Relaxed structures from a DFT study of an adlayer of NH on Si-terminated Mo5Si3(110)

They can include metastable forms and reference structures, such as a clean host or a free molecule. Learned potentials proposed many of the starting structures, and made any amorphous part.

A slab (H20Mo30N20Si24), relaxed in rev-vdW-DF2 with the first 21 atoms held:
94
Lattice="10.0396 0 0 -0.743 10.012 0 0 0 22.5" pbc="T T F"
Si 9.141 0.834 6
Si 7.344 2.503 6
Si 5.547 4.172 6
Si 3.75 5.84 6
Si 1.953 7.509 6
Si 0.156 9.178 6
Mo 6.842 0.161 7.01
Mo 1.4 1.508 7.01
Mo 3.248 3.498 7.01
Mo 7.846 4.845 7.01
Mo -0.346 6.835 7.01
Mo 4.251 8.183 7.01
Si 4.121 0.834 7.129
Si 0.527 4.172 7.129
Si 6.973 7.509 7.129
Mo 8.93 2.409 8.058
Mo 5.758 2.597 8.058
Mo 5.335 5.746 8.058
Mo 2.164 5.935 8.058
Mo 1.741 9.083 8.058
Mo 8.61 9.272 8.058
Mo 5.053 0.037 9.397
Si 7.507 0.801 9.37
Mo 3.205 1.633 9.427
Mo 1.41 3.343 9.393
Si 3.838 4.144 9.422
Si 7.245 4.231 9.392
Mo -0.348 5.023 9.398
Mo 7.892 6.74 9.412
Si 0.291 7.514 9.426
Si 3.621 7.549 9.432
Mo 6.1 8.343 9.443
Si 0.718 0.846 9.463
Mo 1.739 9.18 10.627
Mo 8.72 2.414 10.72
Mo 5.813 2.647 10.705
Mo 5.27 5.746 10.657
Mo 2.309 5.96 10.854
Mo 8.772 9.354 11.048
Si 0.71 4.124 11.62
Si 4.246 0.873 11.664
Si 7.137 7.532 11.732
Mo 6.922 0.098 11.764
Mo -0.257 6.708 11.799
Mo 1.23 1.614 11.905
Mo 3.456 3.415 11.948
Mo 7.599 4.928 11.906
Mo 4.145 8.271 11.897
N 9.531 4.835 12.616
N 2.182 8.79 12.646
N 3.12 1.567 12.802
N 9.324 2.164 12.795
Si 3.902 5.805 12.839
N 6.034 8.301 12.823
N 5.173 0.03 12.884
Si 7.252 2.532 12.854
N 1.577 3.364 12.936
N 5.717 5.504 12.94
N -0.403 8.482 12.912
N 5.399 2.865 13.016
N 1.495 6.298 12.99
N 8.028 6.6 12.994
H 2.162 9.723 13.076
H 8.745 8.134 13.284
H 9.581 2.936 13.416
H 6.049 6.356 13.403
Si 9.073 0.562 13.525
H 5.057 2.039 13.523
H 1.412 5.437 13.539
H 9.594 4.933 13.635
N 7.388 1.034 13.774
H 3.143 1.558 13.829
H 6.094 8.394 13.842
H 5.098 0.009 13.908
N 0.955 0.758 13.927
N 7.406 3.924 13.9
N 3.72 4.429 13.902
Si 2.14 7.61 13.869
H 1.534 3.385 13.963
H 7.967 6.509 14.021
N 3.804 7.213 13.978
Si 5.564 4.226 14.266
H 6.797 0.738 14.548
Si 0.007 9.154 14.481
H 8.138 4.068 14.598
H 1.084 1.48 14.652
H 3.07 4.359 14.686
H 4.423 7.189 14.793
N 8.482 9.541 15.064
N 1.225 8.188 15.209
H 7.771 8.909 15.435
N 5.439 4.46 15.901
H 1.476 8.164 16.193
H 6.308 4.403 16.442

A slab (H20Mo30N20Si24), relaxed in rev-vdW-DF2 with the first 21 atoms held:
94
Lattice="10.0396 0 0 -0.743 10.012 0 0 0 22.5" pbc="T T F"
Si 9.141 0.834 6
Si 7.344 2.503 6
Si 5.547 4.172 6
Si 3.75 5.84 6
Si 1.953 7.509 6
Si 0.156 9.178 6
Mo 6.842 0.161 7.01
Mo 1.4 1.508 7.01
Mo 3.248 3.498 7.01
Mo 7.846 4.845 7.01
Mo -0.346 6.835 7.01
Mo 4.251 8.183 7.01
Si 4.121 0.834 7.129
Si 0.527 4.172 7.129
Si 6.973 7.509 7.129
Mo 8.93 2.409 8.058
Mo 5.758 2.597 8.058
Mo 5.335 5.746 8.058
Mo 2.164 5.935 8.058
Mo 1.741 9.083 8.058
Mo 8.61 9.272 8.058
Si 7.44 0.83 9.347
Si 0.747 0.865 9.434
Mo 3.19 1.607 9.419
Mo 1.425 3.359 9.417
Si 3.848 4.138 9.449
Si 7.25 4.252 9.414
Mo -0.337 5.041 9.403
Mo 7.91 6.766 9.424
Si 0.361 7.51 9.403
Si 3.595 7.492 9.358
Mo 6.126 8.346 9.393
Mo 4.239 9.963 9.413
Mo 5.337 5.814 10.622
Mo 8.724 2.425 10.688
Mo 5.821 2.629 10.676
Mo 8.694 9.38 10.875
Mo 2.378 5.993 10.954
Mo 1.444 9.051 11.055
Si 4.002 0.833 11.64
Si 0.693 4.128 11.62
Mo 4.149 8.313 11.647
Mo 6.932 0.1 11.705
Mo -0.216 6.65 11.771
Si 7.138 7.596 11.792
Mo 1.236 1.602 11.928
Mo 7.591 4.976 11.947
Mo 3.455 3.403 11.977
N -0.029 8.537 12.505
N 9.515 4.824 12.635
H 8.882 8.717 12.557
N 5.163 0.083 12.697
N 9.307 2.138 12.775
Si 7.273 2.534 12.825
N 5.907 8.287 12.809
N 3.095 1.605 12.911
N 1.558 3.371 12.932
N 2.426 8.697 12.937
N 5.421 2.842 12.957
N 5.732 5.518 13.014
Si 3.949 5.87 13.003
N 8.103 6.72 13.009
N 1.513 6.279 13.057
H 5.08 1.991 13.419
H 9.575 2.893 13.415
H 2.513 9.589 13.432
Si 9.024 0.518 13.479
H 1.433 5.38 13.54
H 6.084 6.346 13.51
H 9.592 4.945 13.65
N 7.369 1.022 13.75
H 4.362 9.906 13.703
H 5.85 8.358 13.832
N 0.865 0.668 13.905
H 3.114 1.588 13.937
N 7.412 3.906 13.907
N 3.738 4.348 13.88
H 1.524 3.397 13.959
H 8.028 6.688 14.034
Si 2.24 7.46 14.097
Si 5.573 4.153 14.266
Si 0.01 8.993 14.272
H 6.748 0.701 14.491
N 3.789 6.929 14.507
H 8.129 4.031 14.623
H 1.006 1.32 14.69
H 3.102 4.248 14.673
N 8.423 9.226 14.744
H 7.706 8.534 14.958
N 1.105 8.103 15.224
H 4.05 6.375 15.338
N 5.39 4.286 15.906
H 0.908 7.809 16.176
H 6.234 4.23 16.485
